Relaxed structures: Pm-3m KMgF3(100) on Fd-3m Si(100)

5 cells of KMgF3(100) on 5 of Si(100), with [01-2] along [01-3]; the film is strained by −2.8% and −2.8% in the plane and +1.9% along its normal. The learned potential PET-MAD placed the film on the substrate, for up to three pairs of terminations. DFT then relaxed up to 6 Å on each side of the interface, with the rest of the substrate held and the rest of the film rigid, and the same atoms of each slab alone.

The interface (75 F, 10 H, 25 K, 25 Mg and 85 Si atoms), relaxed in r2SCAN+rVV10:
220
Lattice="3.8403 7.6806 0 -7.6806 3.8403 0 0 0 57.6" pbc="T T F"
H -1.917 1.659 6.83
H -5.758 5.5 6.83
H -1.917 5.5 6.83
H 1.923 5.5 6.83
H -1.917 9.34 6.83
H -5.766 3.691 7.98
H -1.926 3.691 7.98
H -5.766 7.531 7.98
H -1.926 7.531 7.98
H 1.915 7.531 7.98
Si -1.92 2.223 8.203
Si -5.761 6.063 8.203
Si -1.92 6.063 8.203
Si 1.92 6.063 8.203
Si -1.92 9.904 8.203
Si -0.001 1.895 9.495
Si -3.842 5.736 9.495
Si -0.001 5.736 9.495
Si -3.842 9.576 9.495
Si -0.001 9.576 9.495
Si -3.84 3.818 10.851
Si 0 3.818 10.851
Si -3.84 7.658 10.851
Si 0 7.658 10.851
Si -3.84 11.498 10.851
Si -5.761 3.842 12.207
Si -1.921 3.842 12.207
Si 1.92 3.842 12.207
Si -1.921 7.683 12.207
Si 1.92 7.683 12.207
Si -1.92 1.92 13.562
Si -5.76 5.76 13.562
Si -1.92 5.76 13.562
Si 1.92 5.76 13.562
Si -1.92 9.601 13.562
Si -3.84 1.92 14.919
Si 0 1.92 14.919
Si -3.84 5.76 14.919
Si 0 5.76 14.919
Si -3.84 9.601 14.919
Si 0 0 16.277
Si -3.84 3.84 16.277
Si 0 3.84 16.277
Si -3.84 7.681 16.277
Si 0 7.681 16.277
Si -5.76 3.84 17.635
Si -1.92 3.84 17.635
Si 1.92 3.84 17.635
Si -1.92 7.681 17.635
Si 1.92 7.681 17.635
Si -1.92 1.92 18.993
Si -5.76 5.76 18.993
Si -1.92 5.76 18.993
Si 1.92 5.76 18.993
Si -1.92 9.601 18.993
Si -3.84 1.92 20.35
Si 0 1.92 20.35
Si -3.84 5.76 20.35
Si 0 5.76 20.35
Si -3.84 9.601 20.35
Si 0 0 21.708
Si -3.84 3.84 21.708
Si 0 3.84 21.708
Si -3.84 7.681 21.708
Si 0 7.681 21.708
Si -5.76 3.84 23.066
Si -1.92 3.84 23.066
Si 1.92 3.84 23.066
Si -1.92 7.681 23.066
Si 1.92 7.681 23.066
Si -1.92 1.92 24.424
Si -5.76 5.76 24.424
Si -1.92 5.76 24.424
Si 1.92 5.76 24.424
Si -1.92 9.601 24.424
Si -0.007 1.983 25.759
Si -3.848 5.677 25.778
Si 0.005 5.847 25.778
Si -3.835 9.547 25.755
Si 0 9.599 25.847
Si -0.005 0.004 27.019
Si -0.026 3.947 27.105
Si -3.839 7.584 27.096
Si -3.798 3.822 27.26
Si -0.056 7.698 27.268
Si -5.826 3.728 28.494
Si 1.911 3.848 28.468
Si 1.976 7.789 28.501
Si -1.821 3.933 28.605
Si -2.051 7.598 28.593
Si -6.708 5.709 29.293
Si 2.872 5.815 29.303
Si -1.272 1.966 29.801
Si -2.553 9.562 29.823
Si -2.124 5.76 30.125
F -0.584 6.159 30.82
Mg -3.377 4.583 32.525
Mg -0.919 1.623 32.623
F 0.669 2.681 32.584
F -4.776 3.342 32.594
F -7.482 3.863 32.645
Mg -0.06 6.987 32.598
F 1.342 8.208 32.648
Mg -2.527 9.938 32.622
F -1.957 3.321 32.68
F -4.361 6.194 32.709
F -1.482 8.237 32.663
F -4.114 8.876 32.703
F 0.909 5.362 32.754
Mg -5.566 7.697 32.784
K -3.642 1.955 34.611
F -3.21 4.689 34.587
K -5.953 4.976 34.604
K 2.517 6.584 34.624
F -0.253 6.88 34.606
F -0.938 1.593 34.651
K -0.55 4.217 34.711
K -2.912 7.348 34.701
F -5.582 7.678 34.729
F -2.48 9.985 34.652
F -4.792 3.482 36.638
F 1.341 8.087 36.631
Mg -0.959 1.558 36.666
F 0.573 2.71 36.704
F -2.119 3.093 36.662
F -7.487 3.862 36.664
Mg -3.261 4.635 36.652
F 0.964 5.406 36.68
F -1.726 5.782 36.677
F -4.414 6.162 36.683
Mg -0.193 6.933 36.659
Mg -5.568 7.701 36.703
F -1.335 8.472 36.669
F -4.029 8.857 36.686
Mg -2.49 10.009 36.666
F -0.959 1.559 38.688
K -3.647 1.943 38.688
K -0.575 4.247 38.688
F -3.263 4.631 38.688
K -5.951 5.015 38.688
K 2.497 6.551 38.688
F -0.191 6.935 38.688
K -2.879 7.319 38.688
F -5.567 7.703 38.688
F -2.495 10.007 38.688
Mg -0.959 1.559 40.702
F 0.577 2.711 40.702
F -2.111 3.095 40.702
F -4.799 3.479 40.702
F -7.487 3.863 40.702
Mg -3.263 4.631 40.702
F 0.961 5.399 40.702
F -1.727 5.783 40.702
F -4.415 6.167 40.702
Mg -0.191 6.935 40.702
Mg -5.567 7.703 40.702
F 1.345 8.087 40.702
F -1.343 8.471 40.702
F -4.031 8.855 40.702
Mg -2.495 10.007 40.702
F -0.959 1.559 42.715
K -3.647 1.943 42.715
K -0.575 4.247 42.715
F -3.263 4.631 42.715
K -5.951 5.015 42.715
K 2.497 6.551 42.715
F -0.191 6.935 42.715
K -2.879 7.319 42.715
F -5.567 7.703 42.715
F -2.495 10.007 42.715
Mg -0.959 1.559 44.728
F 0.577 2.711 44.728
F -2.111 3.095 44.728
F -4.799 3.479 44.728
F -7.487 3.863 44.728
Mg -3.263 4.631 44.728
F 0.961 5.399 44.728
F -1.727 5.783 44.728
F -4.415 6.167 44.728
Mg -0.191 6.935 44.728
Mg -5.567 7.703 44.728
F 1.345 8.087 44.728
F -1.343 8.471 44.728
F -4.031 8.855 44.728
Mg -2.495 10.007 44.728
F -0.96 1.559 46.745
K -3.651 1.939 46.742
K -0.579 4.243 46.742
F -3.264 4.631 46.745
K -5.955 5.011 46.742
K 2.494 6.547 46.742
F -0.192 6.936 46.745
K -2.883 7.316 46.742
F -5.569 7.704 46.745
F -2.496 10.008 46.745
Mg -0.96 1.56 48.768
F 0.576 2.712 48.758
F -2.112 3.095 48.759
F -4.801 3.48 48.758
F -7.489 3.864 48.759
Mg -3.264 4.632 48.768
F 0.96 5.4 48.759
F -1.728 5.784 48.758
F -4.417 6.168 48.759
Mg -0.192 6.936 48.768
Mg -5.568 7.704 48.768
F 1.344 8.088 48.758
F -1.344 8.472 48.759
F -4.032 8.856 48.758
Mg -2.496 10.008 48.768
K -3.646 1.944 50.742
K -0.574 4.248 50.742
K -5.95 5.016 50.742
K 2.498 6.553 50.742
K -2.878 7.321 50.742
F -0.96 1.561 50.784
F -3.264 4.633 50.784
F -0.192 6.937 50.784
F -5.569 7.705 50.784
F -2.496 10.009 50.784

The strained slab of Pm-3m KMgF3(100) alone (75 F, 25 K and 25 Mg atoms), relaxed in r2SCAN+rVV10:
125
Lattice="3.8403 7.6806 0 -7.6806 3.8403 0 0 0 32" pbc="T T F"
F 0.568 2.713 6.899
F -2.123 3.095 6.892
F -4.809 3.482 6.898
F -7.499 3.864 6.893
F 0.95 5.4 6.898
F -1.737 5.786 6.898
F -4.426 6.168 6.894
F 1.334 8.091 6.897
F -1.354 8.473 6.895
F -4.041 8.858 6.897
Mg -0.968 1.561 7.021
Mg -3.272 4.633 7.021
Mg -0.2 6.938 7.022
Mg -5.576 7.705 7.022
Mg -2.505 10.01 7.021
K -3.654 1.945 8.924
K -0.582 4.249 8.929
K -5.958 5.017 8.929
K 2.489 6.553 8.926
K -2.888 7.322 8.931
F -0.969 1.561 8.985
F -3.273 4.631 8.985
F -0.2 6.938 8.985
F -5.575 7.704 8.986
F -2.506 10.01 8.985
Mg -0.967 1.56 10.999
F 0.571 2.71 10.989
F -2.117 3.097 10.99
F -4.808 3.481 10.99
F -7.498 3.862 10.988
Mg -3.27 4.633 11
F 0.953 5.4 10.989
F -1.735 5.785 10.987
F -4.423 6.168 10.989
Mg -0.198 6.937 10.999
Mg -5.574 7.705 11.001
F 1.335 8.091 10.988
F -1.352 8.473 10.987
F -4.039 8.856 10.991
Mg -2.503 10.009 11
F -0.966 1.56 13.012
K -3.655 1.944 13.012
K -0.582 4.248 13.012
F -3.271 4.632 13.012
K -5.959 5.016 13.012
K 2.49 6.552 13.012
F -0.198 6.936 13.012
K -2.886 7.32 13.012
F -5.575 7.704 13.012
F -2.503 10.008 13.012
Mg -0.966 1.56 15.025
F 0.57 2.712 15.025
F -2.118 3.096 15.025
F -4.807 3.48 15.025
F -7.495 3.864 15.025
Mg -3.271 4.632 15.025
F 0.954 5.4 15.025
F -1.734 5.784 15.025
F -4.423 6.168 15.025
Mg -0.198 6.936 15.025
Mg -5.575 7.704 15.025
F 1.338 8.088 15.025
F -1.35 8.472 15.025
F -4.039 8.856 15.025
Mg -2.503 10.008 15.025
F -0.966 1.56 17.038
K -3.655 1.944 17.038
K -0.582 4.248 17.038
F -3.271 4.632 17.038
K -5.959 5.016 17.038
K 2.49 6.552 17.038
F -0.198 6.936 17.038
K -2.886 7.32 17.038
F -5.575 7.704 17.038
F -2.503 10.008 17.038
Mg -0.966 1.56 19.052
F 0.57 2.712 19.052
F -2.118 3.096 19.052
F -4.807 3.48 19.052
F -7.495 3.864 19.052
Mg -3.271 4.632 19.052
F 0.954 5.4 19.052
F -1.734 5.784 19.052
F -4.423 6.168 19.052
Mg -0.198 6.936 19.052
Mg -5.575 7.704 19.052
F 1.338 8.088 19.052
F -1.35 8.472 19.052
F -4.039 8.856 19.052
Mg -2.503 10.008 19.052
F -0.968 1.56 21.069
K -3.658 1.94 21.066
K -0.586 4.244 21.066
F -3.272 4.633 21.069
K -5.963 5.012 21.066
K 2.486 6.548 21.066
F -0.2 6.937 21.069
K -2.89 7.317 21.066
F -5.576 7.705 21.069
F -2.504 10.009 21.069
Mg -0.968 1.561 23.092
F 0.568 2.713 23.082
F -2.12 3.096 23.082
F -4.808 3.481 23.082
F -7.496 3.865 23.082
Mg -3.272 4.633 23.092
F 0.952 5.401 23.082
F -1.736 5.785 23.082
F -4.424 6.169 23.082
Mg -0.2 6.937 23.092
Mg -5.576 7.705 23.092
F 1.336 8.089 23.082
F -1.352 8.473 23.082
F -4.04 8.857 23.082
Mg -2.504 10.009 23.092
F -0.968 1.562 25.108
K -3.654 1.945 25.065
K -0.582 4.249 25.065
F -3.272 4.634 25.108
K -5.958 5.018 25.065
K 2.491 6.554 25.065
F -0.2 6.938 25.108
K -2.886 7.322 25.065
F -5.576 7.706 25.108
F -2.504 10.01 25.108

The interface (75 F, 10 H, 25 K, 25 Mg and 85 Si atoms), relaxed in r2SCAN+rVV10:
220
Lattice="3.8403 7.6806 0 -7.6806 3.8403 0 0 0 57.6" pbc="T T F"
H -1.917 1.659 6.528
H -5.758 5.5 6.528
H -1.917 5.5 6.528
H 1.923 5.5 6.528
H -1.917 9.34 6.528
H -5.766 3.691 7.678
H -1.926 3.691 7.678
H -5.766 7.531 7.678
H -1.926 7.531 7.678
H 1.915 7.531 7.678
Si -1.92 2.223 7.901
Si -5.761 6.063 7.901
Si -1.92 6.063 7.901
Si 1.92 6.063 7.901
Si -1.92 9.904 7.901
Si -0.001 1.895 9.193
Si -3.842 5.736 9.193
Si -0.001 5.736 9.193
Si -3.842 9.576 9.193
Si -0.001 9.576 9.193
Si -3.84 3.818 10.549
Si 0 3.818 10.549
Si -3.84 7.658 10.549
Si 0 7.658 10.549
Si -3.84 11.498 10.549
Si -5.761 3.842 11.905
Si -1.921 3.842 11.905
Si 1.92 3.842 11.905
Si -1.921 7.683 11.905
Si 1.92 7.683 11.905
Si -1.92 1.92 13.26
Si -5.76 5.76 13.26
Si -1.92 5.76 13.26
Si 1.92 5.76 13.26
Si -1.92 9.601 13.26
Si -3.84 1.92 14.617
Si 0 1.92 14.617
Si -3.84 5.76 14.617
Si 0 5.76 14.617
Si -3.84 9.601 14.617
Si 0 0 15.975
Si -3.84 3.84 15.975
Si 0 3.84 15.975
Si -3.84 7.681 15.975
Si 0 7.681 15.975
Si -5.76 3.84 17.333
Si -1.92 3.84 17.333
Si 1.92 3.84 17.333
Si -1.92 7.681 17.333
Si 1.92 7.681 17.333
Si -1.92 1.92 18.691
Si -5.76 5.76 18.691
Si -1.92 5.76 18.691
Si 1.92 5.76 18.691
Si -1.92 9.601 18.691
Si -3.84 1.92 20.048
Si 0 1.92 20.048
Si -3.84 5.76 20.048
Si 0 5.76 20.048
Si -3.84 9.601 20.048
Si 0 0 21.406
Si -3.84 3.84 21.406
Si 0 3.84 21.406
Si -3.84 7.681 21.406
Si 0 7.681 21.406
Si -5.76 3.84 22.764
Si -1.92 3.84 22.764
Si 1.92 3.84 22.764
Si -1.92 7.681 22.764
Si 1.92 7.681 22.764
Si -1.92 1.92 24.122
Si -5.76 5.76 24.122
Si -1.92 5.76 24.122
Si 1.92 5.76 24.122
Si -1.92 9.601 24.122
Si -0.003 1.991 25.467
Si -3.85 5.696 25.465
Si 0.005 5.75 25.538
Si 0.009 9.525 25.481
Si -3.832 9.668 25.464
Si -3.846 7.684 26.709
Si 0.038 0.099 26.824
Si -3.885 3.737 26.842
Si 0.017 3.845 26.94
Si -0.006 7.66 26.947
Si -5.77 3.833 28.249
Si -5.658 7.589 28.222
Si -2.021 7.748 28.214
Si -1.943 3.701 28.272
Si 1.998 7.803 28.26
Si -2.909 5.718 28.967
Si -4.794 9.609 29.013
Si -5.14 5.716 29.546
Si -2.541 9.627 29.544
Si -2.646 1.89 29.595
F -0.837 2.097 32.767
K -0.429 4.782 32.838
F -3.099 5.169 32.791
K 2.643 7.096 32.844
F -0.049 7.46 32.793
K -2.738 7.865 32.836
F -5.425 8.262 32.784
F -2.364 10.559 32.816
K -3.547 2.487 32.876
K -5.811 5.551 32.888
Mg -0.822 2.099 34.797
F 0.717 3.251 34.808
F -1.967 3.634 34.821
F -4.657 4.021 34.834
F -7.351 4.405 34.828
Mg -3.116 5.172 34.802
F 1.105 5.937 34.824
F -1.582 6.321 34.825
F -4.271 6.708 34.815
Mg -0.048 7.471 34.801
Mg -5.424 8.244 34.799
F 1.486 8.626 34.818
F -1.203 9.009 34.826
F -3.89 9.395 34.829
Mg -2.356 10.547 34.816
F -0.814 2.099 36.833
K -3.5 2.48 36.846
K -0.429 4.785 36.844
F -3.117 5.17 36.835
K -5.806 5.555 36.846
K 2.641 7.088 36.845
F -0.044 7.473 36.835
K -2.733 7.855 36.844
F -5.424 8.237 36.833
F -2.35 10.546 36.839
Mg -0.811 2.095 38.858
F 0.726 3.247 38.858
F -1.963 3.631 38.858
F -4.651 4.015 38.858
F -7.339 4.399 38.858
Mg -3.115 5.167 38.858
F 1.11 5.935 38.858
F -1.579 6.319 38.858
F -4.267 6.703 38.858
Mg -0.043 7.471 38.858
Mg -5.419 8.239 38.858
F 1.494 8.623 38.858
F -1.195 9.008 38.858
F -3.883 9.392 38.858
Mg -2.347 10.544 38.858
F -0.811 2.095 40.871
K -3.499 2.479 40.871
K -0.427 4.783 40.871
F -3.115 5.167 40.871
K -5.803 5.551 40.871
K 2.646 7.087 40.871
F -0.043 7.471 40.871
K -2.731 7.855 40.871
F -5.419 8.239 40.871
F -2.347 10.544 40.871
Mg -0.811 2.095 42.884
F 0.726 3.247 42.884
F -1.963 3.631 42.884
F -4.651 4.015 42.884
F -7.339 4.399 42.884
Mg -3.115 5.167 42.884
F 1.11 5.935 42.884
F -1.579 6.319 42.884
F -4.267 6.703 42.884
Mg -0.043 7.471 42.884
Mg -5.419 8.239 42.884
F 1.494 8.623 42.884
F -1.195 9.008 42.884
F -3.883 9.392 42.884
Mg -2.347 10.544 42.884
F -0.811 2.095 44.897
K -3.499 2.479 44.897
K -0.427 4.783 44.897
F -3.115 5.167 44.897
K -5.803 5.551 44.897
K 2.646 7.087 44.897
F -0.043 7.471 44.897
K -2.731 7.855 44.897
F -5.419 8.239 44.897
F -2.347 10.544 44.897
Mg -0.809 2.096 46.909
F 0.725 3.248 46.918
F -1.965 3.63 46.919
F -4.652 4.016 46.918
F -7.342 4.398 46.919
Mg -3.114 5.168 46.909
F 1.107 5.934 46.919
F -1.579 6.32 46.918
F -4.269 6.702 46.919
Mg -0.041 7.473 46.909
Mg -5.418 8.241 46.909
F 1.493 8.624 46.918
F -1.197 9.006 46.919
F -3.883 9.392 46.918
Mg -2.346 10.545 46.909
F -0.812 2.095 48.92
F -3.116 5.167 48.92
F -0.043 7.471 48.92
F -5.42 8.24 48.92
F -2.348 10.544 48.92
K -3.5 2.48 48.971
K -0.427 4.784 48.971
K -5.804 5.552 48.971
K 2.645 7.088 48.971
K -2.732 7.856 48.971
Mg -0.811 2.096 50.885
Mg -3.115 5.168 50.885
Mg -0.043 7.472 50.885
Mg -5.419 8.241 50.885
Mg -2.347 10.545 50.885
F 0.724 3.249 51.005
F -1.967 3.629 51.007
F -4.652 4.017 51.005
F -7.344 4.397 51.007
F 1.105 5.933 51.007
F -1.58 6.322 51.005
F -4.271 6.701 51.007
F 1.492 8.626 51.005
F -1.199 9.005 51.007
F -3.884 9.394 51.005

The strained slab of Pm-3m KMgF3(100) alone (75 F, 25 K and 25 Mg atoms), relaxed in r2SCAN+rVV10:
125
Lattice="3.8403 7.6806 0 -7.6806 3.8403 0 0 0 32" pbc="T T F"
F -0.774 2.077 6.898
K -3.462 2.461 6.944
K -0.389 4.765 6.944
F -3.079 5.149 6.898
K -5.766 5.534 6.944
K 2.683 7.07 6.944
F -0.006 7.453 6.898
K -2.694 7.838 6.944
F -5.383 8.221 6.898
F -2.311 10.525 6.898
Mg -0.774 2.077 8.903
F 0.762 3.229 8.922
F -1.926 3.612 8.922
F -4.614 3.997 8.922
F -7.303 4.381 8.922
Mg -3.078 5.149 8.903
F 1.146 5.917 8.922
F -1.542 6.301 8.922
F -4.231 6.685 8.922
Mg -0.006 7.453 8.903
Mg -5.383 8.221 8.903
F 1.53 8.605 8.922
F -1.158 8.989 8.922
F -3.846 9.373 8.922
Mg -2.31 10.525 8.903
F -0.774 2.077 10.933
K -3.462 2.461 10.939
K -0.389 4.765 10.939
F -3.078 5.149 10.933
K -5.766 5.533 10.939
K 2.683 7.069 10.939
F -0.006 7.453 10.933
K -2.693 7.837 10.939
F -5.382 8.221 10.933
F -2.31 10.525 10.933
Mg -0.774 2.077 12.953
F 0.763 3.229 12.953
F -1.926 3.613 12.953
F -4.614 3.997 12.953
F -7.302 4.381 12.953
Mg -3.078 5.149 12.953
F 1.147 5.917 12.953
F -1.542 6.301 12.953
F -4.23 6.685 12.953
Mg -0.006 7.453 12.953
Mg -5.382 8.221 12.953
F 1.531 8.605 12.953
F -1.158 8.989 12.953
F -3.846 9.373 12.953
Mg -2.31 10.525 12.953
F -0.774 2.077 14.966
K -3.462 2.461 14.966
K -0.39 4.765 14.966
F -3.078 5.149 14.966
K -5.766 5.533 14.966
K 2.683 7.069 14.966
F -0.006 7.453 14.966
K -2.694 7.837 14.966
F -5.382 8.221 14.966
F -2.31 10.525 14.966
Mg -0.774 2.077 16.98
F 0.763 3.229 16.98
F -1.926 3.613 16.98
F -4.614 3.997 16.98
F -7.302 4.381 16.98
Mg -3.078 5.149 16.98
F 1.147 5.917 16.98
F -1.542 6.301 16.98
F -4.23 6.685 16.98
Mg -0.006 7.453 16.98
Mg -5.382 8.221 16.98
F 1.531 8.605 16.98
F -1.158 8.989 16.98
F -3.846 9.373 16.98
Mg -2.31 10.525 16.98
F -0.774 2.077 18.993
K -3.462 2.461 18.993
K -0.39 4.765 18.993
F -3.078 5.149 18.993
K -5.766 5.533 18.993
K 2.683 7.069 18.993
F -0.006 7.453 18.993
K -2.694 7.837 18.993
F -5.382 8.221 18.993
F -2.31 10.525 18.993
Mg -0.772 2.078 21.005
F 0.762 3.229 21.014
F -1.928 3.611 21.014
F -4.614 3.998 21.014
F -7.305 4.379 21.014
Mg -3.077 5.15 21.005
F 1.144 5.915 21.014
F -1.542 6.302 21.014
F -4.232 6.684 21.014
Mg -0.004 7.454 21.005
Mg -5.381 8.222 21.005
F 1.53 8.606 21.014
F -1.16 8.988 21.014
F -3.846 9.374 21.014
Mg -2.309 10.526 21.005
F -0.774 2.077 23.016
F -3.079 5.149 23.016
F -0.006 7.453 23.016
F -5.383 8.221 23.016
F -2.311 10.525 23.016
K -3.463 2.461 23.067
K -0.39 4.765 23.067
K -5.767 5.533 23.067
K 2.682 7.07 23.067
K -2.695 7.838 23.067
Mg -0.774 2.078 24.981
Mg -3.078 5.15 24.981
Mg -0.006 7.454 24.981
Mg -5.382 8.222 24.981
Mg -2.31 10.526 24.981
F 0.761 3.231 25.1
F -1.93 3.61 25.103
F -4.615 3.999 25.1
F -7.307 4.378 25.103
F 1.142 5.914 25.103
F -1.543 6.303 25.1
F -4.234 6.683 25.103
F 1.529 8.607 25.1
F -1.162 8.987 25.103
F -3.847 9.375 25.1
